Relaxed surfaces of TaCa2Na3O6 (Fddd)

Miller indices refer to the conventional cell with roughly a = 6.6 Å, b = 9.5 Å, c = 19.6 Å. A slab's termination, or an adsorbate's site, needn't be the most stable one. Unless it was free, the lattice is the bulk crystal's, which may come from another functional.

A (103) slab (16 Ca, 24 Na, 48 O and 8 Ta atoms), relaxed in RPBE:
96
Lattice="9.6935 0 0 0 14.2187 0 0 0 22.7689" pbc="T T F"
Na 1.175 6.902 7.55
Na 3.671 14.012 7.55
Na 1.283 2.222 7.742
O 5.624 4.579 7.731
Na 8.594 4.633 7.708
O 8.403 7.005 7.652
Na 3.564 9.332 7.742
Na 5.946 11.742 7.708
O 8.916 11.689 7.731
O 6.137 14.114 7.652
Ca 6.035 2.169 7.819
O 3.704 2.59 7.825
O 1.702 4.577 7.837
Ca 6.123 6.899 7.779
Ca 8.505 9.278 7.819
O 1.143 9.699 7.825
O 3.145 11.686 7.837
Ca 8.417 14.008 7.779
O 3.691 6.561 7.876
O 1.156 13.671 7.876
O 8.431 2.186 8.115
Ta 3.652 4.555 8.119
O 6.109 9.296 8.115
Ta 1.195 11.664 8.119
O 3.631 4.573 10.023
O 1.216 11.682 10.023
O 8.555 0.147 10.129
Ta 8.473 2.198 10.138
Na 8.513 6.893 10.077
O 5.985 7.256 10.129
Ta 6.068 9.307 10.138
Na 6.027 14.003 10.077
Na 3.693 2.099 10.226
O 0.829 2.217 10.184
O 6.429 2.211 10.156
O 8.541 4.251 10.205
Ca 1.15 4.549 10.179
Na 6.156 4.609 10.2
Na 1.154 9.209 10.226
O 4.017 9.326 10.184
O 8.111 9.32 10.156
O 6 11.361 10.205
Ca 3.697 11.659 10.179
Na 8.384 11.718 10.2
Ca 3.613 7.053 10.257
Ca 1.233 14.162 10.257
O 1.291 6.882 10.581
O 3.556 13.991 10.581
O 8.403 2.205 12.188
O 6.138 9.314 12.188
Ca 6.08 2.034 12.512
Na 6 6.988 12.543
Ca 8.46 9.143 12.512
Na 8.54 14.097 12.543
O 3.709 1.831 12.64
Na 3.537 4.478 12.569
Ca 8.544 4.538 12.59
O 1.153 4.836 12.564
Ta 1.221 6.889 12.63
O 3.264 6.876 12.613
O 8.864 6.87 12.585
O 1.138 8.94 12.64
Na 1.31 11.588 12.569
Ca 5.996 11.647 12.59
O 3.694 11.945 12.564
O 1.582 13.986 12.613
Ta 3.626 13.998 12.63
O 5.676 13.979 12.585
Na 1.18 2.194 12.692
O 6.062 4.514 12.746
Na 3.667 9.303 12.692
O 8.478 11.623 12.746
Ta 6.042 4.532 14.65
Ta 8.498 11.642 14.65
O 1.263 6.901 14.654
O 3.584 14.01 14.654
O 6.002 2.526 14.893
O 7.991 4.51 14.932
O 5.989 6.497 14.944
Ca 3.659 6.918 14.949
O 8.538 9.635 14.893
O 6.549 11.62 14.932
O 8.551 13.607 14.944
Ca 1.188 14.028 14.949
Ca 3.57 2.188 14.99
O 4.069 4.508 15.038
Na 8.411 6.865 15.027
Ca 1.276 9.298 14.99
O 0.777 11.617 15.038
Na 6.129 13.974 15.027
O 1.29 2.082 15.117
Na 1.099 4.454 15.061
O 3.557 9.192 15.117
Na 3.748 11.564 15.061
Na 8.518 2.185 15.219
Na 6.022 9.294 15.219

A (103) slab with H added as an adsorbate (16 Ca, 1 H, 24 Na, 48 O and 8 Ta atoms), relaxed in RPBE with the first 48 atoms held:
97
Lattice="9.6935 0 0 0 14.2187 0 0 0 22.7689" pbc="T T F"
Na 1.175 6.902 6.3
Na 3.671 14.012 6.3
O 8.403 7.005 6.402
O 6.137 14.114 6.402
Na 1.283 2.222 6.492
O 5.624 4.579 6.481
Na 8.594 4.633 6.458
Ca 6.123 6.899 6.529
Na 3.564 9.332 6.492
Na 5.946 11.742 6.458
O 8.916 11.689 6.481
Ca 8.417 14.008 6.529
Ca 6.035 2.169 6.569
O 3.704 2.59 6.575
O 1.702 4.577 6.587
O 3.691 6.561 6.626
Ca 8.505 9.278 6.569
O 1.143 9.699 6.575
O 3.145 11.686 6.587
O 1.156 13.671 6.626
O 8.431 2.186 6.865
Ta 3.652 4.555 6.869
O 6.109 9.296 6.865
Ta 1.195 11.664 6.869
O 3.631 4.573 8.773
Na 8.513 6.893 8.827
O 1.216 11.682 8.773
Na 6.027 14.003 8.827
O 8.555 0.147 8.879
O 0.829 2.217 8.934
O 6.429 2.211 8.906
Ta 8.473 2.198 8.888
Ca 1.15 4.549 8.929
Na 6.156 4.609 8.95
O 5.985 7.256 8.879
O 4.017 9.326 8.934
Ta 6.068 9.307 8.888
O 8.111 9.32 8.906
Ca 3.697 11.659 8.929
Na 8.384 11.718 8.95
Na 3.693 2.099 8.976
O 8.541 4.251 8.955
Ca 3.613 7.053 9.007
Na 1.154 9.209 8.976
O 6 11.361 8.955
Ca 1.233 14.162 9.007
O 1.291 6.882 9.331
O 3.556 13.991 9.331
O 8.415 2.204 10.938
O 6.136 9.315 10.935
Ca 6.094 2.036 11.254
Na 3.537 4.474 11.33
Ca 8.548 4.54 11.336
O 1.155 4.822 11.332
O 8.87 6.865 11.333
Na 5.985 6.994 11.281
Ca 8.457 9.13 11.252
Na 1.309 11.563 11.301
Ca 5.993 11.642 11.332
O 3.686 11.956 11.317
O 5.667 13.985 11.348
Na 8.555 14.097 11.311
O 3.698 1.841 11.43
Na 1.182 2.201 11.41
Ta 1.226 6.895 11.376
O 3.264 6.871 11.363
O 1.14 8.937 11.383
Na 3.671 9.297 11.446
O 1.569 14.006 11.397
Ta 3.628 13.998 11.39
O 6.076 4.53 11.486
O 8.466 11.603 11.49
Ta 6.056 4.567 13.387
O 1.265 6.917 13.4
Ta 8.484 11.604 13.391
O 3.576 14.008 13.411
O 6.02 2.529 13.617
O 8.538 9.613 13.642
O 7.999 4.519 13.678
O 5.99 6.514 13.67
Ca 3.653 6.917 13.717
O 0.787 11.583 13.747
O 6.54 11.594 13.663
O 8.575 13.565 13.697
Ca 1.206 13.849 13.734
Ca 3.753 2.172 13.798
O 4.089 4.49 13.765
Na 8.412 6.9 13.799
Ca 1.293 9.289 13.753
Na 6.146 13.923 13.839
Na 1.035 4.599 13.856
O 3.57 9.18 13.856
Na 3.821 11.536 13.861
O 1.245 2.115 14.037
Na 6.022 9.264 13.997
Na 8.314 2.197 14.157
H 1.193 2.189 15.015
